Relaxed structures: amorphous Ge30Te53Se17

A learned potential made each cell by melting and quenching, and DFT then relaxed it at 0 K.

A cell of the glass, with its volume free (30 Ge, 17 Se and 53 Te atoms), relaxed in r2SCAN+rVV10:
100
Lattice="14.8796 0 0 0 14.8796 0 0 0 14.8796" pbc="T T T"
Se 11.516 10.586 0.041
Te 1.549 7.029 0.375
Ge 0.096 14.519 0.664
Te 0.566 9.425 1.216
Te 6.01 14.183 1.252
Se 9.861 13.717 1.44
Te 7.86 6.393 1.755
Se 2.264 14.2 1.921
Ge 10.262 7.343 2
Ge 10.259 9.858 1.956
Te 7.796 10.791 1.969
Ge 2.48 1.752 2.151
Se 12.454 1.65 2.311
Te 5.073 2.209 2.368
Te 13.732 12.669 2.395
Te 4.388 8.548 2.504
Te 8.462 2.338 2.81
Te 4.228 4.937 2.755
Ge 11.698 14.334 2.797
Ge 8.026 14.579 2.753
Ge 6.951 8.515 2.953
Te 4.257 11.262 3.098
Te 14.04 4.25 3.71
Te 11.065 5.859 4.045
Te 11.328 10.707 4.129
Ge 0.776 13.793 4.1
Se 14.395 8.291 4.155
Te 1.144 2.354 4.338
Ge 0.989 6.232 4.424
Te 1.815 11.103 4.66
Ge 8.926 11.036 5.149
Se 11.04 14.42 5.069
Te 7.772 13.434 5.16
Ge 8.15 2.837 5.334
Ge 4.809 5.227 5.251
Te 7.68 8.758 5.432
Ge 12.783 7.193 5.523
Se 3.674 14.531 5.731
Se 7.178 5.04 5.822
Te 13.369 0.169 6.021
Te 4.048 7.486 6.212
Se 6.667 1.329 6.336
Se 10.236 3.024 6.426
Ge 3.271 12.276 6.497
Te 14.459 5.434 6.743
Te 14.034 10.944 6.683
Se 3.802 3.688 6.816
Te 5.353 10.977 7.345
Te 11.662 8.589 7.478
Te 9.705 11.027 7.707
Ge 6.098 3.33 7.885
Ge 3.076 0.23 7.973
Te 13.065 13.28 8.138
Ge 9.577 1.427 8.2
Te 0.984 1.777 8.242
Te 10.126 6.348 8.22
Ge 3.278 5.869 8.335
Ge 0.991 9.483 8.287
Te 8.401 13.307 8.7
Te 1.996 12.782 8.835
Te 14.774 7.075 9.008
Te 12.121 1.215 9.182
Te 5.819 6.016 9.392
Te 4.986 1.108 9.542
Ge 4.161 11.334 9.651
Te 7.561 9.233 9.838
Te 8.757 3.316 10.178
Te 3.545 8.894 10.442
Te 14.632 10.561 10.471
Ge 7.54 11.757 10.636
Te 0.795 0.747 10.803
Ge 10.612 6.523 10.774
Ge 3.13 1.839 11.318
Se 11.405 8.71 11.324
Te 2.519 4.366 11.373
Se 5.34 12.406 11.431
Ge 11.117 0.947 11.545
Se 12.243 4.909 11.51
Te 11.519 12.072 11.464
Te 8.565 0.268 11.704
Ge 5.033 5.02 11.677
Ge 1.476 9.368 11.97
Ge 10.62 3.258 12.085
Se 8.637 5.997 12.051
Ge 7.337 7.992 12.162
Te 6.358 2.768 12.42
Te 9.127 12.507 12.71
Te 0.294 7.184 12.807
Te 5.219 7.004 13.379
Te 0.544 12.861 13.407
Te 12.386 14.568 13.415
Te 4.317 1.196 13.538
Ge 10.704 8.747 13.594
Se 8.377 9.354 13.798
Te 2.234 10.816 14.199
Se 10.088 3.086 14.419
Te 13.927 3.92 14.545
Te 1.554 2.697 14.696
Ge 12.215 1.975 14.821
Te 11.603 6.635 14.788

A cell of the glass, with its volume free (30 Ge, 17 Se and 53 Te atoms), relaxed in r2SCAN+rVV10:
100
Lattice="15.0101 0 0 0 15.0101 0 0 0 15.0101" pbc="T T T"
Te 0.656 8.059 0.332
Ge 12.774 10.188 0.29
Te 6.781 7.035 0.411
Ge 9.348 10.094 0.442
Se 10.916 11.85 0.479
Te 9 3.558 0.914
Te 1.433 4.283 0.946
Ge 10.579 1.342 1.153
Te 2.51 11.714 1.199
Ge 4.766 8.46 1.282
Se 1.282 0.686 1.883
Te 12.831 2.758 1.928
Se 11.784 6.576 1.957
Te 5.18 3.193 2.149
Te 5.298 10.862 2.084
Te 7.931 14.786 2.242
Te 8.503 9.189 2.738
Ge 7.56 2.343 2.799
Se 12.993 13.992 2.813
Te 3.731 6.765 2.95
Ge 10.758 4.556 2.952
Te 1.355 8.14 3.013
Te 13.114 9.86 3.094
Ge 10.927 8.313 3.342
Ge 0.288 14.217 3.473
Te 0.749 4.38 3.598
Te 4.413 14.362 3.638
Te 1.322 11.847 3.722
Ge 1.645 1.957 3.888
Ge 4.125 1.894 4.165
Te 8.022 5.735 4.186
Ge 12.493 12.19 4.273
Ge 9.154 14.497 4.529
Se 10.863 1.077 4.728
Te 9.942 12.003 4.783
Ge 7.855 3.226 5.166
Se 0.554 0.522 5.458
Se 6.399 11.478 5.481
Te 11.944 4.122 5.622
Ge 5.7 13.726 5.782
Te 11.151 8.166 5.933
Te 5.316 3.147 6.119
Ge 8.919 6.896 6.365
Te 14.064 12.111 6.362
Se 7.678 14.957 6.382
Se 3.332 10.118 6.502
Ge 9.955 2.506 6.622
Te 2.397 6.242 6.668
Te 6.699 8.216 6.753
Se 3.973 13.998 7.41
Ge 7.213 10.653 7.603
Ge 2.105 8.555 7.816
Te 13.402 4.625 7.96
Se 14.762 8.934 7.955
Te 12.393 13.644 8.023
Te 9.673 11.347 8.121
Te 13.299 1.31 8.22
Ge 3.691 11.79 8.21
Te 9.026 5.179 8.358
Te 2.003 2.507 8.47
Te 6.605 1.722 8.99
Ge 2.324 5.02 8.957
Ge 11.385 5.425 9.435
Te 10.26 0.78 9.526
Te 1.466 12.057 9.543
Se 4.608 5.325 9.669
Te 5.807 11.369 9.667
Te 11.694 7.976 9.902
Se 3.109 8.351 9.948
Ge 14.318 7.852 10.013
Ge 5.199 3.199 10.589
Te 0.378 5.561 10.703
Ge 3.049 2.056 10.828
Te 14.057 1.588 10.881
Te 9.394 11.401 10.989
Se 2.904 14.713 11.009
Te 7.945 0.408 11.061
Te 6.915 7.685 11.068
Ge 1.928 10.053 11.106
Te 13.24 13.455 11.437
Ge 11.518 1.957 11.508
Te 12.166 10.873 11.503
Te 11.037 4.492 11.853
Se 14.837 9.255 11.944
Te 5.074 14.441 12.346
Ge 8.457 9.272 12.427
Se 1.953 3.081 12.614
Te 6.328 3.817 12.902
Te 3.558 10.683 13.013
Ge 5.779 6.437 13.091
Se 3.4 6.588 13.077
Te 10.686 0.587 13.559
Te 10.26 8.133 13.909
Te 7.249 10.877 14.097
Te 13.364 14.073 14.149
Ge 3.874 3.171 14.31
Ge 3.094 8.524 14.454
Te 13.868 4.01 14.75
Te 14.933 11.773 14.704
Te 4.677 0.62 14.802

A cell of the glass, with its volume free (30 Ge, 17 Se and 53 Te atoms), relaxed in r2SCAN+rVV10:
100
Lattice="14.9598 0 0 0 14.9598 0 0 0 14.9598" pbc="T T T"
Te 0.97 3.557 0.116
Ge 9.107 4.661 0.294
Te 4.312 9.525 0.337
Ge 12.431 12.517 0.428
Te 10.099 13.802 0.833
Se 12.691 2.032 1.081
Te 12.624 6.595 1.146
Ge 4.669 12.112 1.139
Te 14.917 13.113 1.44
Te 12.189 10.198 1.666
Te 5.096 3.262 1.872
Ge 10.676 1.154 2.064
Te 2.742 6.467 2.118
Ge 6.057 8.333 2.063
Te 8.471 2.539 2.165
Te 7.815 10.492 2.185
Te 10.008 6.444 2.258
Ge 1.073 4.501 2.518
Ge 14.24 11.12 2.99
Te 2.667 12.802 2.971
Se 0.789 9.308 3.205
Te 7.07 14.71 3.242
Te 13.694 5.342 3.389
Ge 9.93 9.118 3.453
Ge 11.577 13.074 3.515
Te 4.668 1.292 3.762
Te 7.275 5.501 4.248
Ge 2.493 10.573 4.313
Te 14.365 1.446 4.487
Te 1.927 2.974 4.491
Te 4.741 9.176 4.496
Te 11.253 0.596 4.564
Ge 3.433 6.863 4.598
Te 9.801 11.59 5.003
Te 6.01 12.625 4.955
Te 12.668 8.255 5.188
Te 13.743 12.369 5.303
Te 8.299 7.842 5.507
Te 5.003 5.147 5.741
Te 10.776 4.466 5.937
Se 1.485 6.816 5.977
Ge 11.962 10.63 6.15
Te 3.965 14.04 6.161
Ge 10.732 6.99 6.394
Te 7.475 2.342 6.624
Te 2.188 10.957 6.884
Ge 14.516 1.601 7.088
Ge 1.916 8.468 7.63
Se 9.02 13.744 7.6
Se 1.825 1.162 7.735
Ge 9.028 4.07 7.894
Se 14.349 3.816 7.995
Se 8.409 9.87 8.066
Ge 7.367 0.355 8.265
Se 13.14 0.12 8.373
Ge 5.239 14.105 8.434
Se 12.005 11.137 8.478
Te 7.546 6.089 8.662
Se 11.141 7.191 8.739
Te 14.745 8.784 9.004
Se 5.76 11.873 9.05
Ge 8.123 12.044 8.994
Ge 10.474 9.421 9.131
Ge 1.313 3.038 9.159
Se 3.276 4.311 9.191
Se 3.708 8.056 9.162
Se 10.655 3.339 9.483
Te 3.838 0.183 10.328
Ge 2.658 6.307 10.405
Te 0.005 6.402 10.408
Ge 14.251 0.042 10.541
Se 0.43 12.883 10.457
Te 8.137 0.803 10.668
Te 6.481 4.632 10.727
Te 9.203 12.35 11.354
Te 0.85 1.946 11.488
Te 6.142 8.624 11.603
Ge 10.301 4.007 11.736
Te 9.964 9.672 11.672
Ge 5.844 0.752 11.907
Te 12.222 14.748 12.238
Te 12.836 4.023 12.375
Ge 7.146 6.431 12.518
Te 9.778 6.441 12.542
Se 4.847 2.806 12.727
Se 3.287 6.293 12.673
Te 12.724 11.561 12.877
Te 12.963 8.661 13.021
Te 0.625 12.392 12.979
Ge 0.926 5.64 13.138
Te 9.425 2.181 13.446
Ge 6.299 10.512 13.498
Ge 12.021 1.996 13.754
Te 3.444 13.05 13.833
Te 6.586 14.796 14.29
Te 0.237 7.851 14.57
Te 8.532 9.454 14.642
Ge 4.791 1.651 14.82
Te 2.45 0.472 14.943
Te 6.542 5.607 14.916

A cell of the glass, with its volume free (30 Ge, 17 Se and 53 Te atoms), relaxed in r2SCAN+rVV10:
100
Lattice="14.9877 0 0 0 14.9877 0 0 0 14.9877" pbc="T T T"
Te 8.991 0.763 0.011
Te 9.839 11.111 0.236
Te 12.082 14.788 0.583
Te 2.141 7.175 0.915
Ge 7.29 4.795 1.026
Te 13.917 4.069 1.184
Te 6.18 7.062 1.478
Ge 6.152 2.668 1.624
Te 1.397 9.806 1.701
Te 10.265 7.268 1.772
Ge 11.161 12.66 1.831
Te 6.092 13.113 1.841
Te 1.048 0.893 1.957
Se 13.045 11.253 2.145
Se 3.888 2.964 2.288
Te 9.575 4.689 2.329
Ge 8.102 14.728 2.27
Ge 13.523 0.752 2.617
Te 1.08 5.205 2.645
Te 1.517 13.25 2.58
Se 12.748 2.947 3.165
Se 7.364 1.665 3.475
Se 7.525 9.757 3.69
Te 14.24 7.957 3.762
Te 9.786 13.506 3.863
Te 4.07 7.075 4.286
Ge 13.103 10.247 4.326
Ge 3.942 2.457 4.628
Se 13.234 14.516 4.628
Ge 6.869 11.968 4.673
Ge 0.417 13.552 4.913
Se 10.819 10.043 4.979
Ge 5.798 8.918 5.064
Se 4.527 10.928 5.245
Te 12.595 6.266 5.282
Te 4.366 14.96 5.275
Te 1.565 3.261 5.433
Te 8.649 6.599 5.72
Te 5.748 3.918 5.802
Te 14.839 11.261 6.047
Ge 10.816 7.969 6.153
Ge 2.072 14.578 6.469
Te 3.011 7.126 6.825
Se 7.921 11.319 7.075
Se 9.147 14.907 7.085
Te 6.845 7.9 7.311
Te 1.402 1.733 7.736
Ge 3.762 4.667 7.726
Ge 5.137 11.951 7.68
Te 10.421 3.484 7.813
Te 2.364 12.541 8.007
Te 11.906 14.508 8.048
Ge 5.87 2.24 8.065
Ge 14.081 7.723 8.071
Ge 8.441 1.866 8.4
Te 11.738 11.137 8.522
Ge 8.12 13.199 8.468
Te 14.187 5.082 8.742
Te 11.297 8.315 8.803
Te 6.275 4.801 9.125
Te 4.239 9.741 9.074
Se 6.186 13.764 9.599
Te 14.328 14.221 9.659
Te 9.826 5.129 9.917
Ge 9.666 11.982 9.996
Se 0.041 8.412 10.288
Ge 11.127 0.362 10.41
Te 3.176 6.236 10.615
Se 8.95 1.17 10.701
Ge 0.571 6.17 10.676
Te 8.215 9.983 10.785
Te 13.303 1.691 10.939
Ge 13.353 11.904 10.891
Te 2.987 13.64 10.921
Te 5.806 2.988 11.226
Ge 3.994 11.247 11.153
Te 12.166 4.599 11.48
Te 1.547 2.561 11.961
Ge 6.33 11.367 12.036
Te 11.103 13.153 11.957
Ge 3.624 4.102 12.075
Te 6.368 6.998 12.265
Se 10.407 7.895 12.658
Te 2.713 9.582 12.726
Se 7.321 13.393 12.804
Te 0.153 4.813 12.979
Te 13.41 9.775 13.412
Te 8.138 5.054 13.462
Te 3.023 13.877 13.758
Te 0.391 13.112 13.93
Te 11.08 4.047 14.124
Ge 8.251 7.899 14.143
Se 6.163 10.273 14.223
Ge 0.79 10.583 14.193
Ge 4.518 6.954 14.337
Se 3.98 4.526 14.394
Ge 11.35 6.675 14.42
Te 6.239 1.237 14.464
Te 13.852 7.285 14.622
Ge 7.475 12.146 14.855

A cell of the glass, with its volume free (30 Ge, 17 Se and 53 Te atoms), relaxed in r2SCAN+rVV10:
100
Lattice="14.8518 0 0 0 14.8518 0 0 0 14.8518" pbc="T T T"
Ge 7.819 7.064 0.233
Te 12.183 12.352 0.202
Te 4.002 8.255 0.505
Te 0.053 9.792 0.479
Te 6.299 4.929 0.813
Se 4.78 0.014 1.014
Se 12.54 0.859 1.609
Te 7.89 12.154 1.641
Ge 10.154 14.018 1.726
Te 12.733 5.589 1.806
Se 9.786 3.708 2.071
Ge 8.1 1.968 2.387
Se 0.809 13.845 2.423
Te 7.573 8.499 2.451
Ge 5.637 1.439 2.678
Ge 0.399 8.499 2.832
Ge 2.932 8.849 2.797
Te 3.864 11.325 2.914
Te 3.891 3.384 2.958
Te 11.826 12.163 3.117
Ge 6.203 6.339 3.176
Te 11.054 7.246 3.185
Ge 13.473 14.254 3.215
Ge 11.501 2.206 3.634
Te 14.559 4.453 3.623
Ge 9.676 5.16 4.02
Ge 1.668 12.232 4.021
Te 9.37 0.529 4.201
Se 0.03 10.514 4.245
Te 5.656 14.467 4.498
Te 2.406 1.842 4.677
Te 4.293 7.456 4.705
Se 7.522 5.267 4.936
Te 6.673 10.558 4.869
Se 13.468 0.845 5.218
Te 9.231 9.698 5.598
Ge 2.583 5.459 5.832
Ge 13.333 4.906 5.873
Te 10.874 3.987 6.097
Te 1.932 13.622 6.235
Ge 1.179 8.611 6.32
Se 6.213 1.175 6.444
Te 13.286 7.488 6.442
Te 12.066 12.166 6.413
Ge 4.047 2.196 6.682
Se 4.656 4.493 6.774
Se 3.592 10.059 6.934
Ge 12.672 14.557 7.199
Te 14.812 3.59 7.591
Ge 9.344 7.683 7.595
Ge 9.848 11.374 7.599
Te 5.926 11.466 7.632
Se 8.164 13.014 7.718
Te 6.64 7.4 7.893
Ge 2.046 11.553 7.893
Se 2.348 6.924 7.972
Te 0.001 10.088 8.233
Te 10.723 1.022 8.302
Se 3.07 1.652 8.755
Te 14.66 14.478 8.907
Ge 0.546 5.752 8.97
Te 6.887 3.051 9.242
Te 13.219 7.193 9.268
Te 10.191 9.569 9.398
Ge 4.198 3.708 9.608
Ge 7.245 5.594 9.659
Se 2.673 12.476 10.023
Te 6.323 9.978 10.06
Te 10.641 13.816 10.138
Te 9.776 5.857 10.232
Te 6.086 14.3 10.183
Te 12.73 3.186 10.63
Ge 13.159 13.823 10.93
Se 1.536 5.068 11.015
Te 13.617 11.296 11.522
Ge 1.384 11.277 11.65
Ge 6.457 12.093 11.561
Te 2.165 8.799 11.656
Te 5.76 6.033 11.776
Ge 14.299 4.64 12.107
Te 3.765 2.789 12.41
Se 8.671 12.426 12.55
Te 5.005 0.339 12.597
Ge 9.565 4.791 12.638
Te 13.275 6.985 12.656
Te 11.163 2.657 12.843
Te 7.097 3.837 12.939
Te 1.147 1.306 12.971
Te 7.254 8.822 13.134
Te 13.299 0.131 13.246
Te 4.757 11.311 13.529
Ge 0.722 7.928 13.665
Te 2.361 12.646 13.669
Te 0.148 3.476 14.327
Ge 8.654 10.759 14.292
Se 10.028 6.414 14.376
Ge 6.761 13.909 14.648
Te 11.076 9.829 14.667
Te 8.569 1.153 14.793
Te 2.291 6.144 14.832

A cell of the glass, with its volume free (30 Ge, 17 Se and 53 Te atoms), relaxed in r2SCAN+rVV10:
100
Lattice="14.9105 0 0 0 14.9105 0 0 0 14.9105" pbc="T T T"
Ge 13.464 14.197 0.057
Te 3.855 2.069 0.229
Te 8.966 7.999 0.216
Ge 10.941 6.326 0.334
Ge 7.516 4.702 0.802
Te 0.204 4.349 0.919
Te 0.766 10.412 1.223
Ge 11.8 2.876 1.299
Te 0.82 7.527 1.326
Ge 10.015 14.227 1.324
Te 0.571 0.318 1.441
Te 6.797 2.346 1.543
Te 4.515 7.149 1.517
Ge 6.23 12.241 1.488
Te 3.756 13.215 1.504
Ge 7.117 6.909 2.114
Se 12.409 13.317 2.144
Ge 8.773 10.708 2.21
Te 12.226 5.611 2.514
Te 11.153 9.187 2.738
Te 10.05 1.495 3.105
Se 7.473 9.082 3.619
Ge 12.293 0.266 3.749
Te 14.248 2.012 3.696
Te 3.643 10.413 3.809
Te 9.666 5.582 3.863
Te 0.757 7.047 4.014
Te 13.175 10.544 4.134
Te 9.221 12.571 4.16
Ge 6.598 2.936 4.355
Te 6.618 5.715 4.531
Te 5.156 14.895 4.495
Se 4.024 2.571 4.614
Te 3.33 6.082 4.56
Te 0.81 13.287 4.696
Ge 9.589 8.212 4.801
Te 6.678 12.411 5.269
Te 12.562 3.594 5.391
Ge 3.909 8.442 5.552
Ge 2.081 11.261 5.779
Se 11.849 14.12 5.84
Se 12.841 7.841 6.484
Ge 12.469 10.244 6.58
Ge 14.038 13.661 6.662
Ge 5.941 0.598 6.937
Ge 3.674 2.971 7.02
Te 1.702 8.768 7.038
Te 6.039 8.794 7.034
Se 7.187 2.602 7.167
Te 10.062 10.779 7.362
Se 3.422 12.232 7.546
Se 7.277 13.613 7.48
Te 1.437 4.066 7.647
Ge 12.772 2.493 7.688
Te 5.414 4.725 7.843
Se 13.961 11.59 7.931
Se 3.919 0.887 8.149
Te 14.779 0.789 8.17
Te 9.396 6.145 8.172
Te 10.385 1.793 8.328
Ge 11.823 6.953 8.429
Te 2.932 6.225 8.72
Ge 2.906 10.327 8.874
Te 13.211 4.752 9.345
Te 4.9 8.731 9.597
Ge 10.491 10.156 9.851
Se 12.165 8.5 10.22
Se 8.201 9.565 10.373
Se 9.17 13.456 10.57
Te 1.242 10.911 10.808
Te 5.185 12.68 10.788
Te 9.331 5.599 10.869
Te 11.04 1.536 10.961
Se 4.23 2.727 11.07
Ge 7.535 11.788 11.056
Ge 11.485 4.102 11.269
Se 12.913 13.143 11.38
Ge 10.866 12.022 11.462
Te 6.506 1.682 11.577
Te 1.268 8.294 11.643
Te 2.095 14.444 11.869
Te 0.201 1.482 12.368
Te 3.745 9.251 12.77
Ge 5.144 14.585 12.854
Ge 4.171 3.776 13.181
Te 6.397 5.217 13.236
Se 2.576 5.563 13.227
Te 13.252 4.251 13.333
Ge 14.257 12.382 13.293
Ge 7.917 11.679 13.441
Te 12.841 6.964 13.547
Se 10.303 11.386 13.722
Ge 4.396 6.968 13.868
Te 2.071 12.592 14.118
Te 11.411 0.709 14.206
Te 9.84 4.02 14.521
Te 7.368 13.995 14.529
Te 6.241 10.083 14.647
Ge 1.265 2.262 14.681
Te 13.242 10.374 14.732
